Relaxed surfaces of Ag5In2O6 (P-31m)

Miller indices refer to the conventional cell with roughly a = 5.8 Å, c = 6.3 Å. A slab's termination, or an adsorbate's site, needn't be the most stable one. Unless it was free, the lattice is the bulk crystal's, which may come from another functional.

A (11-21) slab with OH added as an adsorbate (Ag40HIn16O49), relaxed in r2SCAN with the first 53 atoms held:
106
Lattice="8.55 0 0 -3.3375 16.2862 0 0 0 24.957" pbc="T T F"
O 0.437 0.349 6.735
O 0.739 4.303 6.668
O 6.855 7.511 6.729
O 3.269 12.353 6.738
O 0.953 15.654 6.706
Ag 4.012 15.413 6.84
Ag -0.55 5.85 6.913
Ag 1.941 13.881 6.937
O 5.045 9.948 7.077
Ag 5.47 0.993 7.199
Ag 2.53 5.115 7.249
O 2.851 8.282 7.181
Ag -0.365 8.973 7.234
Ag -0.283 12.265 7.195
Ag 5.167 13.022 7.161
O 2.542 1.822 7.251
In 0.472 2.364 7.336
Ag 5.75 4.203 7.275
In -1.002 15.982 7.339
In 4.897 7.843 7.376
In 2.982 10.368 7.368
O 6.864 2.477 7.646
O 0.871 10.593 7.645
O -1.535 13.891 7.572
O 4.453 5.767 7.711
Ag 6.224 10.732 8.525
Ag 3.634 2.704 8.691
Ag 1.663 7.477 8.901
O 0.447 2.736 9.446
O -0.702 15.836 9.444
O 5.317 7.789 9.481
O 3.031 10.755 9.47
O 1.09 13.231 9.683
Ag 4.332 15.639 9.677
O 7.006 5.16 9.835
Ag 4.538 0.251 9.909
In 6.933 3.002 9.918
Ag 1.614 4.406 9.902
Ag -1.286 8.364 9.902
In 0.973 11.073 9.928
O -1.112 11.619 9.922
Ag 4.248 12.365 9.892
In -0.976 13.776 9.908
In 4.904 5.746 9.95
O 4.843 3.585 10.086
O 5.478 13.971 10.326
O 6.44 0.954 10.354
O 2.798 6.034 10.383
O 0.63 8.979 10.367
Ag 1.536 1.146 10.631
Ag 4.125 9.232 10.738
Ag 2.233 14.074 11.176
Ag -0.358 6.017 11.281
Ag 6.281 10.89 11.72
Ag 3.67 2.759 11.896
O 7.324 2.882 12.067
O 4.957 6.112 12.095
O 1.231 11.124 12.09
O -0.936 14.017 12.079
O 0.427 0.253 12.44
In 6.872 0.828 12.508
In 2.855 6.317 12.548
Ag 6.151 7.724 12.546
O 2.957 8.494 12.513
In 0.872 9.032 12.528
In 5.527 14.365 12.513
Ag 0.256 15.64 12.517
Ag 0.64 3.587 12.567
Ag 3.148 11.733 12.558
O 3.442 14.95 12.598
O 4.766 1.019 12.849
O 0.769 6.877 12.755
O 2.503 4.271 13.046
O -1.195 9.34 12.978
O 5.088 12.322 12.982
Ag 6.242 4.576 13.09
Ag 0.189 12.583 13.58
Ag 1.616 1.174 13.861
Ag 4.144 9.36 13.939
O 4.989 3.56 14.652
O 3.355 6.288 14.749
O 6.912 1.328 14.768
O 0.942 9.534 14.809
O -2.581 14.331 14.761
In 4.767 1.487 14.928
In -1.165 9.72 15.087
In 5.494 12.263 15.088
Ag -0.398 2.96 15.186
In 2.962 4.188 15.224
Ag 5.227 7.051 15.228
Ag 2.044 7.823 15.228
Ag 2.199 11.134 15.231
Ag -0.661 15.011 15.161
Ag 4.692 15.913 15.174
O 2.766 2.052 15.293
O -1.018 11.807 15.288
O 5.328 10.161 15.371
Ag -0.222 6.147 15.531
Ag 2.427 14.261 15.46
O 1.151 15.823 15.617
O 0.887 4.465 15.662
O -1.459 7.744 15.727
O 3.538 12.593 15.735
Ag 6.129 4.638 16.238
O 4.042 4.467 17.07
H 3.666 5.039 17.744

A (11-21) slab with O2H added as an adsorbate (Ag40HIn16O50), relaxed in r2SCAN with the first 53 atoms held:
107
Lattice="8.55 0 0 -3.3375 16.2862 0 0 0 24.957" pbc="T T F"
O 0.437 0.349 6.735
O 0.739 4.303 6.668
O 6.855 7.511 6.729
O 3.269 12.353 6.738
O 0.953 15.654 6.706
Ag 4.012 15.413 6.84
Ag -0.55 5.85 6.913
Ag 1.941 13.881 6.937
O 5.045 9.948 7.077
Ag 5.47 0.993 7.199
Ag 2.53 5.115 7.249
O 2.851 8.282 7.181
Ag -0.365 8.973 7.234
Ag -0.283 12.265 7.195
Ag 5.167 13.022 7.161
O 2.542 1.822 7.251
In 0.472 2.364 7.336
Ag 5.75 4.203 7.275
In -1.002 15.982 7.339
In 4.897 7.843 7.376
In 2.982 10.368 7.368
O 6.864 2.477 7.646
O 0.871 10.593 7.645
O -1.535 13.891 7.572
O 4.453 5.767 7.711
Ag 6.224 10.732 8.525
Ag 3.634 2.704 8.691
Ag 1.663 7.477 8.901
O 0.447 2.736 9.446
O -0.702 15.836 9.444
O 5.317 7.789 9.481
O 3.031 10.755 9.47
O 1.09 13.231 9.683
Ag 4.332 15.639 9.677
O 7.006 5.16 9.835
Ag 4.538 0.251 9.909
In 6.933 3.002 9.918
Ag 1.614 4.406 9.902
Ag -1.286 8.364 9.902
In 0.973 11.073 9.928
O -1.112 11.619 9.922
Ag 4.248 12.365 9.892
In -0.976 13.776 9.908
In 4.904 5.746 9.95
O 4.843 3.585 10.086
O 5.478 13.971 10.326
O 6.44 0.954 10.354
O 2.798 6.034 10.383
O 0.63 8.979 10.367
Ag 1.536 1.146 10.631
Ag 4.125 9.232 10.738
Ag 2.233 14.074 11.176
Ag -0.358 6.017 11.281
Ag 6.283 10.86 11.691
Ag 3.669 2.674 11.829
O 7.318 2.851 12.1
O 4.939 6.106 12.129
O 1.239 11.11 12.096
O -0.925 14.066 12.073
O 0.366 0.218 12.364
In 6.83 0.802 12.54
Ag 0.662 3.56 12.547
In 0.919 9.022 12.523
In 5.527 14.345 12.507
Ag 0.248 15.717 12.542
In 2.852 6.328 12.552
Ag 6.159 7.721 12.551
O 3.015 8.493 12.591
Ag 3.177 11.697 12.551
O 3.428 14.929 12.616
Ag 6.1 4.454 12.797
O 0.79 6.876 12.759
O 4.768 1.083 13.008
O 2.558 4.262 13.011
O -1.161 9.338 12.972
O 5.122 12.294 13.001
Ag 0.521 12.87 13.453
Ag 1.57 1.11 13.751
Ag 4.244 9.391 14.003
O -2.568 14.305 14.741
O 6.896 1.325 14.797
O 0.958 9.482 14.829
O 3.384 6.187 14.873
In 4.742 1.449 15.118
In 2.865 4.104 15.115
In -1.125 9.576 15.053
In 5.382 12.317 15.104
O 2.665 1.982 15.185
Ag 2.178 11.117 15.245
Ag -0.676 15.04 15.234
Ag 4.659 15.872 15.199
Ag -0.246 2.787 15.273
Ag 5.236 7.009 15.303
Ag 2.132 7.809 15.264
O -0.828 11.84 15.314
O 5.492 10.248 15.439
Ag 6.413 4.632 15.648
Ag -0.071 6.159 15.611
Ag 2.326 14.242 15.595
O 4.754 3.449 15.748
O 0.933 4.4 15.814
O -1.429 7.67 15.817
O 3.47 12.583 15.833
O 1.104 15.837 15.858
O -0.658 12.224 16.674
O -1.998 12.389 17.24
H -2.199 11.49 17.559

A (11-21) slab with O2H added as an adsorbate (Ag40HIn16O50), relaxed in r2SCAN with the first 53 atoms held:
107
Lattice="8.55 0 0 -3.3375 16.2862 0 0 0 24.957" pbc="T T F"
O 0.437 0.349 6.735
O 0.739 4.303 6.668
O 6.855 7.511 6.729
O 3.269 12.353 6.738
O 0.953 15.654 6.706
Ag 4.012 15.413 6.84
Ag -0.55 5.85 6.913
Ag 1.941 13.881 6.937
O 5.045 9.948 7.077
Ag 5.47 0.993 7.199
Ag 2.53 5.115 7.249
O 2.851 8.282 7.181
Ag -0.365 8.973 7.234
Ag -0.283 12.265 7.195
Ag 5.167 13.022 7.161
O 2.542 1.822 7.251
In 0.472 2.364 7.336
Ag 5.75 4.203 7.275
In -1.002 15.982 7.339
In 4.897 7.843 7.376
In 2.982 10.368 7.368
O 6.864 2.477 7.646
O 0.871 10.593 7.645
O -1.535 13.891 7.572
O 4.453 5.767 7.711
Ag 6.224 10.732 8.525
Ag 3.634 2.704 8.691
Ag 1.663 7.477 8.901
O 0.447 2.736 9.446
O -0.702 15.836 9.444
O 5.317 7.789 9.481
O 3.031 10.755 9.47
O 1.09 13.231 9.683
Ag 4.332 15.639 9.677
O 7.006 5.16 9.835
Ag 4.538 0.251 9.909
In 6.933 3.002 9.918
Ag 1.614 4.406 9.902
Ag -1.286 8.364 9.902
In 0.973 11.073 9.928
O -1.112 11.619 9.922
Ag 4.248 12.365 9.892
In -0.976 13.776 9.908
In 4.904 5.746 9.95
O 4.843 3.585 10.086
O 5.478 13.971 10.326
O 6.44 0.954 10.354
O 2.798 6.034 10.383
O 0.63 8.979 10.367
Ag 1.536 1.146 10.631
Ag 4.125 9.232 10.738
Ag 2.233 14.074 11.176
Ag -0.358 6.017 11.281
Ag 6.315 10.842 11.728
Ag 3.667 2.692 11.835
O 7.317 2.853 12.095
O 4.977 6.106 12.127
O 1.256 11.14 12.085
O -0.918 14.081 12.064
O 0.373 0.227 12.376
In 6.828 0.807 12.538
In 2.901 6.302 12.539
In 0.925 9.07 12.515
In 5.528 14.35 12.506
Ag 0.264 15.708 12.548
Ag 0.674 3.544 12.556
Ag 6.197 7.717 12.577
O 3 8.467 12.612
Ag 3.181 11.745 12.565
O 3.425 14.934 12.616
O 0.82 6.904 12.743
Ag 6.161 4.483 12.881
O 4.762 1.092 13.005
O -1.127 9.316 13.032
O 5.139 12.303 12.986
O 2.564 4.27 13.063
Ag 0.284 12.706 13.547
Ag 1.592 1.095 13.772
Ag 4.258 9.389 13.955
Ag 0.046 5.877 14.535
O -2.546 14.344 14.74
O 6.888 1.294 14.796
O 1.049 9.532 14.816
O 3.396 6.21 14.873
In 4.753 1.464 15.122
In -1.047 9.808 15.089
In 5.566 12.274 15.091
O 2.688 1.973 15.212
In 2.846 4.105 15.186
Ag 2.228 7.886 15.229
Ag 2.278 11.168 15.249
Ag -0.626 14.987 15.21
Ag 4.692 15.882 15.182
Ag -0.235 2.734 15.287
Ag 5.272 7.04 15.322
O -0.918 11.881 15.271
O 5.452 10.162 15.407
Ag 2.452 14.257 15.563
O 4.78 3.492 15.722
Ag 6.507 4.648 15.711
O -1.307 7.733 15.732
O 0.874 4.38 15.849
O 3.621 12.615 15.766
O 1.158 15.802 15.792
H -0.947 7.593 16.627
O 1.45 7.084 17.062
O 0.594 7.751 17.706
